Relaxed surfaces of SrSnLi2S4 (I-42m)

Miller indices refer to the conventional cell with roughly a = 6.6 Å, c = 7.9 Å. A slab's termination, or an adsorbate's site, needn't be the most stable one. Unless it was free, the lattice is the bulk crystal's, which may come from another functional.

A (100) slab (8 Li, 16 S, 4 Sn and 4 Sr atoms), relaxed in r2SCAN+rVV10:
32
Lattice="6.6735 0 0 0 7.9162 0 0 0 28.1847" pbc="T T F"
S 5.48 2.293 7.633
S 1.193 5.624 7.633
Sn 0 3.958 8.818
Sr 0 0 9.154
Li 3.719 2.36 9.231
Li 2.954 5.556 9.231
S 1.526 2.7 10.281
S 5.147 5.217 10.281
S 4.802 1.336 11.106
S 1.871 6.581 11.106
Sn 3.337 0 12.434
Li 0.107 2.026 12.362
Li 6.566 5.891 12.362
Sr 3.337 3.958 12.475
S 1.993 1.409 13.816
S 4.681 6.507 13.816
S 5.329 2.549 14.368
S 1.344 5.367 14.368
Sr 0 0 15.709
Li 3.444 1.933 15.823
Sn 0 3.958 15.751
Li 3.229 5.984 15.823
S 1.465 2.623 17.079
S 5.208 5.294 17.079
S 4.863 1.258 17.904
S 1.81 6.658 17.904
Li 0.383 1.598 18.954
Sr 3.337 3.958 19.031
Li 6.291 6.318 18.954
Sn 3.337 0 19.366
S 2.144 1.665 20.552
S 4.53 6.251 20.552

A (001) slab (6 Li, 12 S, 3 Sn and 3 Sr atoms), relaxed in r2SCAN+rVV10:
24
Lattice="6.6735 0 0 0 6.6735 0 0 0 27.2744" pbc="T T F"
Li 0 3.337 7.833
S 1.786 1.94 8.284
S 4.887 4.734 8.284
Sn 3.337 3.337 9.476
Sr 0 0 9.882
S 4.685 1.963 10.943
S 1.989 4.711 10.943
Li 3.337 0 11.56
Li 0 3.337 11.559
S 1.39 1.396 12.286
S 5.284 5.277 12.286
Sn 0 0 13.637
Sr 3.337 3.337 13.637
S 5.284 1.396 14.988
S 1.39 5.277 14.988
Li 3.337 0 15.714
Li 0 3.337 15.716
S 1.989 1.963 16.332
S 4.685 4.711 16.332
Sr 0 0 17.392
Sn 3.337 3.337 17.798
S 4.887 1.94 18.991
S 1.786 4.734 18.991
Li 0 3.337 19.441

A (101) slab (12 Li, 24 S, 6 Sn and 6 Sr atoms), relaxed in r2SCAN+rVV10:
48
Lattice="6.6735 0 0 0 10.3538 0 0 0 30.707" pbc="T T F"
S 5.487 2.765 8.119
Sr 0.052 0.13 8.176
S 1.778 8.166 8.199
Li 0.12 6.581 9.021
Li 3.736 1.858 9.536
Sn 3.209 8.135 10.121
S 4.677 10.073 10.125
Sn 0.007 3.12 10.152
S 1.388 5.024 10.174
S 4.763 6.349 10.348
S 1.493 1.211 10.411
Li 3.361 4.613 11.462
Li 6.641 9.704 11.599
S 5.169 3.062 12.027
S 1.922 8.347 12.149
Sr 6.642 6.079 12.762
Sr 3.283 0.811 12.878
S 1.9 3.747 13.378
S 5.25 8.918 13.435
Li 6.597 2.397 14.016
Li 3.3 7.538 14.064
S 4.701 5.812 15.145
S 1.32 0.675 15.202
Sn 3.274 3.901 15.318
Sn 6.61 9.079 15.389
S 4.657 1.952 15.505
S 1.364 7.169 15.562
Li 6.636 5.443 16.643
Li 3.26 0.23 16.691
S 1.914 4.063 17.272
S 5.237 9.233 17.329
Sr 6.62 1.816 17.829
Sr 3.305 6.901 17.945
S 5.259 4.634 18.558
S 1.833 9.918 18.68
Li 3.304 3.276 19.108
Li 0.024 8.367 19.245
S 4.83 1.416 20.296
S 1.426 6.632 20.359
S 4.725 7.956 20.533
S 1.34 2.907 20.582
Sn 6.546 4.845 20.586
Sn 3.343 9.861 20.555
Li 0.399 0.769 21.171
Li 3.457 6.4 21.686
Sr 3.389 2.497 22.531
S 5.114 4.815 22.508
S 2.15 10.215 22.588

A (100) slab (12 Li, 24 S, 6 Sn and 6 Sr atoms), relaxed in r2SCAN+rVV10 with the first 16 atoms held:
48
Lattice="6.6735 0 0 0 7.9162 0 0 0 34.8582" pbc="T T F"
S 5.286 2.591 14.373
S 1.387 5.326 14.373
Sr 0 0 15.761
Li 3.337 1.979 15.761
Sn 0 3.958 15.761
Li 3.337 5.937 15.761
S 1.387 2.591 17.148
S 5.286 5.326 17.148
S 4.724 1.367 17.71
S 1.949 6.549 17.71
Sn 3.337 0 19.097
Li 0 1.979 19.097
Sr 3.337 3.958 19.097
Li 0 5.937 19.097
S 1.949 1.367 20.485
S 4.724 6.549 20.485
S 5.476 2.29 7.639
S 1.198 5.626 7.639
Sn 0 3.958 8.817
Sr 0 0 9.174
Li 3.702 2.341 9.217
Li 2.972 5.576 9.217
S 1.516 2.687 10.277
S 5.158 5.229 10.277
S 4.784 1.346 11.111
S 1.889 6.57 11.111
Li 0.075 2.045 12.37
Sr 3.337 3.958 12.448
Li 6.598 5.872 12.37
Sn 3.337 0 12.451
S 1.952 1.399 13.807
S 4.722 6.517 13.807
S 5.288 2.559 21.052
S 1.385 5.357 21.052
Sr 0 0 22.41
Sn 0 3.958 22.407
Li 3.412 1.913 22.488
Li 3.262 6.003 22.488
S 1.448 2.612 23.747
S 5.226 5.304 23.747
S 4.852 1.271 24.582
S 1.821 6.646 24.582
Li 0.365 1.617 25.641
Li 6.308 6.299 25.641
Sr 3.337 3.958 25.684
Sn 3.337 0 26.041
S 2.139 1.668 27.219
S 4.535 6.248 27.219
